Relaxed structures: Im-3m Li(110) on Fm-3m Co2FeSi(111)

8 cells of Li(110) on 5 of Co2FeSi(111), with [001] along [1-21]; the film is strained by +0.5% and −1.5% in the plane and +0.7% along its normal. The learned potential PET-MAD placed the film on the substrate, for up to three pairs of terminations. DFT then relaxed up to 6 Å on each side of the interface, with the rest of the substrate held and the rest of the film rigid, and the same atoms of each slab alone.

The interface (Co40Fe20Li40Si20), relaxed in r2SCAN+rVV10:
120
Lattice="0 6.843 0 -9.877 -3.4215 0 0 0 36" pbc="T T F"
Si -7.902 -2.281 6.53
Si -5.926 1.14 6.53
Si -1.975 1.14 6.53
Si -3.951 4.562 6.53
Si 0 4.562 6.53
Co -5.926 -1.141 7.337
Co -7.902 2.281 7.337
Co -3.951 2.281 7.337
Co 0 2.281 7.337
Co -1.975 5.702 7.337
Fe -7.902 0 8.143
Fe -3.951 0 8.143
Fe 0 0 8.143
Fe -5.926 3.421 8.143
Fe -1.975 3.421 8.143
Co -7.902 -2.281 8.95
Co -5.926 1.14 8.95
Co -1.975 1.14 8.95
Co -3.951 4.562 8.95
Co 0 4.562 8.95
Si -5.926 -1.141 9.756
Si -7.902 2.281 9.756
Si -3.951 2.281 9.756
Si 0 2.281 9.756
Si -1.975 5.702 9.756
Co -7.902 0 10.562
Co -3.951 0 10.562
Co 0 0 10.562
Co -5.926 3.421 10.562
Co -1.975 3.421 10.562
Fe -7.902 -2.281 11.369
Fe -5.926 1.14 11.369
Fe -1.975 1.14 11.369
Fe -3.951 4.562 11.369
Fe 0 4.562 11.369
Co -5.926 -1.141 12.175
Co -7.902 2.281 12.175
Co -3.951 2.281 12.175
Co 0 2.281 12.175
Co -1.975 5.702 12.175
Si -7.902 0 12.982
Si -3.951 0 12.982
Si 0 0 12.982
Si -5.926 3.421 12.982
Si -1.975 3.421 12.982
Co -7.901 -2.285 13.781
Co -5.928 1.14 13.775
Co -1.974 1.141 13.774
Co -3.951 4.562 13.775
Co -0.001 4.56 13.778
Fe -9.871 -1.143 14.592
Fe -5.934 -1.14 14.59
Fe -7.906 2.274 14.597
Fe -3.951 2.276 14.598
Fe -1.97 5.704 14.591
Co -7.905 -0.005 15.384
Co -3.954 -0.009 15.36
Co -9.873 3.421 15.372
Co -5.934 3.421 15.357
Co -1.97 3.422 15.355
Si -7.908 -2.287 16.231
Si -9.873 1.141 16.22
Si -5.935 1.133 16.196
Si -1.97 1.138 16.185
Si -3.952 4.558 16.179
Co -9.863 -1.139 16.962
Co -5.933 -1.145 16.957
Co -7.912 2.269 16.973
Co -3.954 2.272 16.966
Co -1.971 5.709 16.959
Fe -3.95 -0.034 17.787
Fe -0.009 0.016 17.823
Fe -5.938 3.414 17.763
Fe -1.957 3.428 17.764
Fe -7.896 -0.001 17.855
Co -5.883 1.154 18.513
Co -2.031 1.171 18.488
Co -3.95 4.467 18.481
Co -7.883 -2.287 18.592
Co -0.014 4.606 18.564
Li -5.824 -1.142 19.509
Li -7.836 2.261 19.548
Li 0.001 2.335 19.462
Li -2.129 5.691 19.54
Li -3.903 0.804 20.288
Li -5.262 3.119 20.253
Li -2.224 3.228 20.331
Li -0.116 0.023 20.382
Li -7.865 -0.118 20.701
Li -7.632 3.99 21.913
Li -0.088 4.752 22.118
Li -4.984 -1.563 22.182
Li -5.976 1.361 22.327
Li -2.482 -0.186 22.41
Li -0.458 1.81 22.432
Li -3.297 3.082 22.664
Li -7.879 -1.864 24.762
Li -5.41 -0.153 24.762
Li -0.472 -0.153 24.762
Li -7.879 1.557 24.762
Li -2.941 1.557 24.762
Li -5.41 3.268 24.762
Li -0.472 3.268 24.762
Li -2.941 4.979 24.762
Li -5.412 -1.861 27.192
Li -7.882 -0.15 27.192
Li -2.943 -0.15 27.192
Li -5.412 1.56 27.192
Li -0.474 1.56 27.192
Li -7.882 3.271 27.192
Li -2.943 3.271 27.192
Li -0.474 4.982 27.192
Li -7.889 -1.859 29.567
Li -5.42 -0.149 29.567
Li -0.482 -0.148 29.567
Li -7.889 1.562 29.567
Li -2.951 1.562 29.567
Li -5.42 3.273 29.567
Li -0.482 3.273 29.567
Li -2.951 4.984 29.567

The strained slab of Im-3m Li(110) alone (Li40), relaxed in r2SCAN+rVV10:
40
Lattice="0 6.843 0 -9.877 -3.4215 0 0 0 23.04" pbc="T T F"
Li -7.867 -1.868 6.718
Li -5.398 -0.158 6.718
Li -0.459 -0.158 6.718
Li -7.867 1.553 6.718
Li -2.929 1.553 6.718
Li -5.398 3.264 6.718
Li -0.459 3.264 6.718
Li -2.929 4.975 6.718
Li -7.859 -0.159 9.092
Li -2.921 -0.159 9.092
Li -5.39 1.551 9.092
Li -0.452 1.551 9.092
Li -7.859 3.262 9.092
Li -2.921 3.262 9.092
Li -5.39 4.973 9.092
Li -0.452 4.973 9.092
Li -7.856 -1.874 11.517
Li -5.387 -0.163 11.517
Li -7.856 1.547 11.517
Li -2.917 1.547 11.517
Li -5.387 3.258 11.517
Li -0.448 3.258 11.517
Li -2.917 4.969 11.517
Li -0.448 6.68 11.517
Li -7.858 -0.16 13.947
Li -2.92 -0.16 13.947
Li -5.389 1.55 13.947
Li -0.451 1.55 13.947
Li -7.858 3.261 13.947
Li -2.92 3.261 13.947
Li -5.389 4.972 13.947
Li -0.451 4.972 13.947
Li -7.866 -1.869 16.322
Li -5.397 -0.158 16.322
Li -0.458 -0.158 16.322
Li -7.866 1.552 16.322
Li -2.927 1.552 16.322
Li -5.397 3.263 16.322
Li -0.458 3.263 16.322
Li -2.927 4.974 16.322

The interface (Co40Fe20Li40Si20), relaxed in r2SCAN+rVV10:
120
Lattice="0 6.843 0 -9.877 -3.4215 0 0 0 38.4" pbc="T T F"
Co -7.902 -2.281 7.573
Co -5.926 1.14 7.573
Co -1.975 1.14 7.573
Co -3.951 4.562 7.573
Co 0 4.562 7.573
Fe -5.926 -1.141 8.38
Fe -7.902 2.281 8.38
Fe -3.951 2.281 8.38
Fe 0 2.281 8.38
Fe -1.975 5.702 8.38
Co -7.902 0 9.186
Co -3.951 0 9.186
Co 0 0 9.186
Co -5.926 3.421 9.186
Co -1.975 3.421 9.186
Si -7.902 -2.281 9.993
Si -5.926 1.14 9.993
Si -1.975 1.14 9.993
Si -3.951 4.562 9.993
Si 0 4.562 9.993
Co -5.926 -1.141 10.799
Co -7.902 2.281 10.799
Co -3.951 2.281 10.799
Co 0 2.281 10.799
Co -1.975 5.702 10.799
Fe -7.902 0 11.606
Fe -3.951 0 11.606
Fe 0 0 11.606
Fe -5.926 3.421 11.606
Fe -1.975 3.421 11.606
Co -7.902 -2.281 12.412
Co -5.926 1.14 12.412
Co -1.975 1.14 12.412
Co -3.951 4.562 12.412
Co 0 4.562 12.412
Si -5.926 -1.141 13.219
Si -7.902 2.281 13.219
Si -3.951 2.281 13.219
Si 0 2.281 13.219
Si -1.975 5.702 13.219
Co -7.902 0 14.025
Co -3.951 0 14.025
Co 0 0 14.025
Co -5.926 3.421 14.025
Co -1.975 3.421 14.025
Fe -7.905 -2.28 14.825
Fe -5.923 1.141 14.825
Fe -1.975 1.144 14.827
Fe -3.951 4.559 14.823
Fe 0 4.559 14.822
Co -9.876 -1.139 15.649
Co -5.926 -1.143 15.634
Co -7.902 2.278 15.634
Co -3.951 2.282 15.649
Co -1.976 5.703 15.633
Si -7.9 -0.001 16.444
Si -3.95 -0.001 16.438
Si -0.003 -0.001 16.438
Si -5.93 3.42 16.443
Si -1.977 3.42 16.434
Co -7.908 -2.279 17.197
Co -9.873 1.134 17.191
Co -5.925 1.142 17.196
Co -1.978 1.139 17.197
Co -3.959 4.555 17.192
Fe -5.935 -1.14 18.123
Fe -7.9 2.282 18.122
Fe -1.98 5.697 18.125
Fe -3.954 2.279 18.191
Fe -0.004 2.279 18.191
Co -7.894 0.014 18.821
Co -3.959 -0.024 18.797
Co -5.944 3.434 18.818
Co -1.98 3.432 18.786
Co -0.001 6.82 18.796
Si -7.923 -2.279 19.526
Si -5.914 1.144 19.524
Si -1.979 1.121 19.517
Si -3.945 4.558 19.521
Si -0.017 4.56 19.518
Li -5.975 -1.131 20.772
Li -7.87 2.28 20.768
Li -1.98 5.668 20.825
Li -8.654 -0.34 21.253
Li -0.046 0.645 21.265
Li -3.916 0.658 21.262
Li -2.01 3.018 21.283
Li -5.222 3.095 21.253
Li -6.66 0.68 23.365
Li -7.156 4.11 23.378
Li -4.382 -1.358 23.481
Li -9.42 2.081 23.498
Li -1.971 0.618 23.588
Li -1.955 4.068 23.832
Li -9.463 -1.103 23.871
Li -4.349 2.327 23.863
Li -9.37 -2.832 26.126
Li -6.901 -1.121 26.126
Li -9.37 0.59 26.126
Li -4.432 0.59 26.126
Li -6.901 2.3 26.126
Li -1.963 2.3 26.126
Li -4.432 4.011 26.126
Li -1.963 5.722 26.126
Li -9.373 -1.118 28.556
Li -4.434 -1.118 28.556
Li -6.904 0.593 28.556
Li -1.965 0.593 28.556
Li -9.373 2.303 28.556
Li -4.434 2.303 28.556
Li -6.904 4.014 28.556
Li -1.965 4.014 28.556
Li -9.38 -2.827 30.931
Li -6.911 -1.116 30.931
Li -9.38 0.594 30.931
Li -4.442 0.594 30.931
Li -6.911 2.305 30.931
Li -1.973 2.305 30.931
Li -4.442 4.016 30.931
Li -1.973 5.727 30.931

The interface (Co40Fe20Li40Si20), relaxed in r2SCAN+rVV10:
120
Lattice="0 6.843 0 -9.877 -3.4215 0 0 0 38.4" pbc="T T F"
Co -7.902 0 7.688
Co -3.951 0 7.688
Co 0 0 7.688
Co -5.926 3.421 7.688
Co -1.975 3.421 7.688
Si -7.902 -2.281 8.494
Si -5.926 1.14 8.494
Si -1.975 1.14 8.494
Si -3.951 4.562 8.494
Si 0 4.562 8.494
Co -5.926 -1.141 9.301
Co -7.902 2.281 9.301
Co -3.951 2.281 9.301
Co 0 2.281 9.301
Co -1.975 5.702 9.301
Fe -7.902 0 10.107
Fe -3.951 0 10.107
Fe 0 0 10.107
Fe -5.926 3.421 10.107
Fe -1.975 3.421 10.107
Co -7.902 -2.281 10.914
Co -5.926 1.14 10.914
Co -1.975 1.14 10.914
Co -3.951 4.562 10.914
Co 0 4.562 10.914
Si -5.926 -1.141 11.72
Si -7.902 2.281 11.72
Si -3.951 2.281 11.72
Si 0 2.281 11.72
Si -1.975 5.702 11.72
Co -7.902 0 12.527
Co -3.951 0 12.527
Co 0 0 12.527
Co -5.926 3.421 12.527
Co -1.975 3.421 12.527
Fe -7.902 -2.281 13.333
Fe -5.926 1.14 13.333
Fe -1.975 1.14 13.333
Fe -3.951 4.562 13.333
Fe 0 4.562 13.333
Co -5.926 -1.141 14.139
Co -7.902 2.281 14.139
Co -3.951 2.281 14.139
Co 0 2.281 14.139
Co -1.975 5.702 14.139
Si -7.9 -0.001 14.94
Si -3.952 -0.001 14.934
Si -0.003 -0.001 14.94
Si -5.928 3.418 14.941
Si -1.976 3.418 14.942
Co -7.905 -2.283 15.75
Co -5.931 1.136 15.76
Co -1.976 1.136 15.76
Co -3.953 4.558 15.75
Co -0.002 4.56 15.75
Fe -5.928 -1.148 16.544
Fe -7.903 2.281 16.544
Fe -3.954 2.277 16.531
Fe -0.004 2.281 16.544
Fe -1.98 5.695 16.545
Co -7.899 0.001 17.323
Co -3.955 -0.001 17.311
Co -0.01 0.002 17.323
Co -5.93 3.41 17.336
Co -1.979 3.41 17.336
Si -7.905 -2.282 18.24
Si -0.008 4.561 18.24
Si -5.938 1.128 18.314
Si -1.975 1.129 18.316
Si -3.956 4.561 18.255
Co -5.93 -1.161 18.938
Co -9.876 -1.133 18.937
Co -7.913 2.289 18.936
Co -3.956 2.279 18.896
Co -1.982 5.682 18.938
Fe -3.958 0.013 19.618
Fe -0.013 0.01 19.649
Fe -7.898 0.011 19.65
Fe -5.904 3.388 19.673
Fe -2.008 3.389 19.675
Li -7.916 -2.249 20.869
Li -9.87 1.173 20.87
Li -3.959 4.58 20.97
Li -5.902 -0.429 21.427
Li -2.014 -0.429 21.421
Li -7.339 2.01 21.444
Li -0.572 1.998 21.437
Li -3.941 1.894 21.459
Li -8.604 -0.31 23.37
Li -9.25 3.095 23.365
Li -1.541 4.399 23.425
Li -6.465 4.437 23.474
Li -3.973 -0.472 23.621
Li -4.024 3.166 23.799
Li -6.26 1.322 23.872
Li -1.722 1.34 23.862
Li -8.907 -2.12 26.078
Li -6.438 -0.409 26.078
Li -1.5 -0.409 26.078
Li -8.907 1.302 26.078
Li -3.969 1.302 26.078
Li -6.438 3.012 26.078
Li -1.5 3.012 26.078
Li -3.969 4.723 26.078
Li -6.44 -2.117 28.508
Li -8.91 -0.406 28.508
Li -3.971 -0.406 28.508
Li -6.44 1.305 28.508
Li -1.502 1.305 28.508
Li -8.91 3.015 28.508
Li -3.971 3.015 28.508
Li -1.502 4.726 28.508
Li -8.917 -2.115 30.884
Li -6.448 -0.404 30.884
Li -1.509 -0.404 30.884
Li -8.917 1.306 30.884
Li -3.979 1.306 30.884
Li -6.448 3.017 30.884
Li -1.509 3.017 30.884
Li -3.979 4.728 30.884
